Relaxed structures: La3Ni2Au2

In La3Ni2Au2, a fraction x of the La atoms was replaced by Y. Every composition used one cell of 14 atoms with 6 of these sites, and the atoms and the lattice relaxed.

La3Ni2Au2 (P-1), relaxed in r2SCAN:
{"group": "P-1", "cell": {"a": 3.99, "b": 5.95, "c": 8.065, "alpha": 110.5, "beta": 90.02, "gamma": 109.39}, "sites": [["Au", "2i", 0.4613, 0.9219, 0.6706], ["La", "1a", 0, 0, 0], ["La", "2i", 0.1792, 0.36, 0.6654], ["Ni", "2i", 0.3033, 0.6072, 0.0654]]}

La3Ni2Au2 (P-1), relaxed in PBEsol:
{"group": "P-1", "cell": {"a": 3.923, "b": 5.858, "c": 7.965, "alpha": 110.08, "beta": 90.03, "gamma": 109.3}, "sites": [["Au", "2i", 0.4612, 0.9213, 0.6671], ["La", "1a", 0, 0, 0], ["La", "2i", 0.1802, 0.3629, 0.6654], ["Ni", "2i", 0.3062, 0.6133, 0.0673]]}

La3Ni2Au2 (P-1), relaxed in HSE06:
{"group": "P-1", "cell": {"a": 3.992, "b": 5.92, "c": 8.092, "alpha": 109.68, "beta": 90.08, "gamma": 109.34}, "sites": [["Au", "2i", 0.4615, 0.9214, 0.6677], ["La", "1a", 0, 0, 0], ["La", "2i", 0.1788, 0.3602, 0.6686], ["Ni", "2i", 0.3065, 0.6142, 0.0675]]}

La5YNi4Au4 (P-1), relaxed in PBEsol:
{"group": "P-1", "cell": {"a": 5.822, "b": 7.778, "c": 8.097, "alpha": 104.15, "beta": 103.6, "gamma": 109.06}, "sites": [["Au", "2i", 0.2476, 0.9023, 0.3273], ["Au", "2i", 0.2513, 0.3876, 0.3294], ["La", "1c", 0, 0.5, 0], ["La", "2i", 0.3015, 0.7451, 0.6665], ["La", "2i", 0.3054, 0.2424, 0.6674], ["Ni", "2i", 0.4465, 0.377, 0.0645], ["Ni", "2i", 0.4549, 0.8821, 0.0671], ["Y", "1a", 0, 0, 0]]}

La5YNi4Au4 (P-1), relaxed in HSE06:
{"group": "P-1", "cell": {"a": 5.878, "b": 7.899, "c": 8.259, "alpha": 104.23, "beta": 103.65, "gamma": 108.94}, "sites": [["Au", "2i", 0.2458, 0.9017, 0.3264], ["Au", "2i", 0.25, 0.3875, 0.3284], ["La", "1c", 0, 0.5, 0], ["La", "2i", 0.3083, 0.7482, 0.6706], ["La", "2i", 0.3117, 0.2448, 0.6707], ["Ni", "2i", 0.4444, 0.3761, 0.0641], ["Ni", "2i", 0.4541, 0.8827, 0.0677], ["Y", "1a", 0, 0, 0]]}

LaY2Ni2Au2 (P-1), relaxed in PBEsol:
{"group": "P-1", "cell": {"a": 5.698, "b": 7.634, "c": 7.965, "alpha": 104.06, "beta": 103.62, "gamma": 109.48}, "sites": [["Au", "2i", 0.2365, 0.3958, 0.328], ["Au", "2i", 0.2608, 0.8944, 0.3299], ["La", "2i", 0.2938, 0.2447, 0.6641], ["Ni", "2i", 0.4462, 0.8757, 0.0595], ["Ni", "2i", 0.4492, 0.3805, 0.0683], ["Y", "1a", 0, 0, 0], ["Y", "1c", 0, 0.5, 0], ["Y", "2i", 0.308, 0.7399, 0.6654]]}

LaY2Ni2Au2 (P-1), relaxed in HSE06:
{"group": "P-1", "cell": {"a": 5.75, "b": 7.72, "c": 8.117, "alpha": 103.92, "beta": 103.78, "gamma": 109.52}, "sites": [["Au", "2i", 0.2341, 0.394, 0.3273], ["Au", "2i", 0.2598, 0.8954, 0.3297], ["La", "2i", 0.3004, 0.2474, 0.6681], ["Ni", "2i", 0.4431, 0.8752, 0.0592], ["Ni", "2i", 0.4479, 0.38, 0.0691], ["Y", "1a", 0, 0, 0], ["Y", "1c", 0, 0.5, 0], ["Y", "2i", 0.314, 0.7421, 0.6688]]}

LaY5Ni4Au4 (P1), relaxed in PBEsol:
14
Lattice="5.3133 1.8987 0.0169 -0.003 7.6035 0.0022 2.5806 -1.8998 7.2175" pbc="T T T"
Y 0.008 7.597 0.021
Ni 3.108 3.793 0.448
Ni 3.099 7.61 0.466
Au 4.805 3.879 2.431
Y 2.456 5.706 2.43
Au 4.868 7.529 2.413
La 2.456 1.896 2.456
Au 3.031 -0.092 4.835
Y 5.402 1.877 4.795
Au 3.074 3.889 4.849
Y 5.45 5.728 4.818
Ni 4.798 0.003 6.734
Ni 4.806 3.799 6.776
Y 7.873 3.805 7.186

LaY5Ni4Au4 (P1), relaxed in HSE06:
14
Lattice="5.3589 1.9201 0.0362 0.0011 7.6775 0.0048 2.6264 -1.9145 7.359" pbc="T T T"
Y 0.014 7.67 0.014
Ni 3.148 3.833 0.473
Ni 3.149 7.684 0.486
La 2.507 1.916 2.478
Au 4.86 3.918 2.496
Y 2.514 5.766 2.469
Au 4.934 7.608 2.478
Au 3.065 -0.076 4.939
Y 5.441 1.902 4.93
Y 5.486 5.785 4.945
Au 3.107 3.917 4.955
Ni 4.863 0.008 6.862
Ni 4.856 3.841 6.922
Y 7.96 3.848 7.354

Y3Ni2Au2 (P-1), relaxed in r2SCAN:
{"group": "P-1", "cell": {"a": 3.821, "b": 5.645, "c": 7.755, "alpha": 70.29, "beta": 90.0, "gamma": 70.23}, "sites": [["Au", "2i", 0.4594, 0.0814, 0.6678], ["Ni", "2i", 0.3057, 0.3886, 0.0619], ["Y", "1a", 0, 0, 0], ["Y", "2i", 0.181, 0.6381, 0.6613]]}

Y3Ni2Au2 (P-1), relaxed in PBEsol:
{"group": "P-1", "cell": {"a": 3.78, "b": 5.59, "c": 7.668, "alpha": 70.63, "beta": 90.0, "gamma": 70.25}, "sites": [["Au", "2i", 0.4589, 0.0824, 0.6662], ["Ni", "2i", 0.3077, 0.3845, 0.0633], ["Y", "1a", 0, 0, 0], ["Y", "2i", 0.1814, 0.6373, 0.6615]]}

Y3Ni2Au2 (P-1), relaxed in HSE06:
{"group": "P-1", "cell": {"a": 3.808, "b": 5.638, "c": 7.776, "alpha": 71.16, "beta": 90.0, "gamma": 70.28}, "sites": [["Au", "2i", 0.4582, 0.0841, 0.6664], ["Ni", "2i", 0.3089, 0.3822, 0.064], ["Y", "1a", 0, 0, 0], ["Y", "2i", 0.1799, 0.6405, 0.6642]]}
